Tetragonal CuSc3P2Te2 from first principles

This crystal was built from CuIn3P2Te2 (P-4m2; itself a constructed crystal) by replacing In by Sc.

Method
We optimised the atoms and lattice with plane-wave r2SCAN in our DFT code, keeping the symmetry. We then ran the hybrid HSE06 (VASP) on the result. For comparison we relaxed it with PBEsol (our DFT code).

Computing times, on virtual CPUs of a shared AMD EPYC server
Method | k-points | One run
r2SCAN (our DFT code) | 6×6×2 | 45 s on 1 CPU
r2SCAN (VASP) | 6×6×2 | not given
PBEsol (our DFT code) | 6×6×2 | 28 s on 1 CPU
MS2 (VASP) | 6×6×2 | not given
TASK (VASP) | 6×6×2 | not given
HSE06 (VASP) | 3×3×1 | not given
HISS (our DFT code) | 5×5×2 | 60 s on 2 CPUs
One run is the wall time to compute the 8-atom cell from scratch, at fixed geometry with those k-points, plus any analysis of its bands, orbitals and charges, which differs between methods. Semilocal runs correct the energies, forces and stresses of HISS (our DFT code) for a coarse k-mesh, and a single run's time leaves them out.

The cell's proportions changed by 49% as it relaxed. A machine-learned potential finds that this structure, once disturbed, distorts and gains at least 136 meV per atom. Spin-orbit coupling is left out of the properties listed below, though the crystal holds Te. The formation energy's elemental references include orthorhombic P.

Properties
Property | r2SCAN | HSE06 | PBEsol
Band gap (eV) | 0.75 | 1.37 | 0.20
Formation energy (eV/atom) | −0.972 | n/a | −0.782
Volume per atom (Å³) | 26.19 | n/a | 24.79
Harmonic-mean hole mass (m_e) | 1.29 | n/a | n/a
Highest TO phonon at Γ (cm⁻¹) | 377 | n/a | 389

In r2SCAN the gap is indirect; the valence edge is mainly Te p and Cu d; the conduction edge is mainly Sc d. The hybrid HISS in our DFT code disagrees on the band gap, giving 1.72 eV.

Stability
At 0 K, r2SCAN finds no imaginary vibration at the zone centre, though PBEsol finds it unstable against strain.

Structure
The crystal is tetragonal (P-4m2). Its primitive cell in extended XYZ format, in Å:
8
Lattice="4.6969 0 0 0 4.6969 0 0 0 9.4972" pbc="T T T"
P 0 2.348 3.852
P 2.348 0 5.645
Cu 0 0 0
Sc 0 0 4.749
Sc 2.348 2.348 2.873
Sc 2.348 2.348 6.624
Te 0 2.348 8.213
Te 2.348 0 1.284

Cu has 4 Te at 2.68 Å.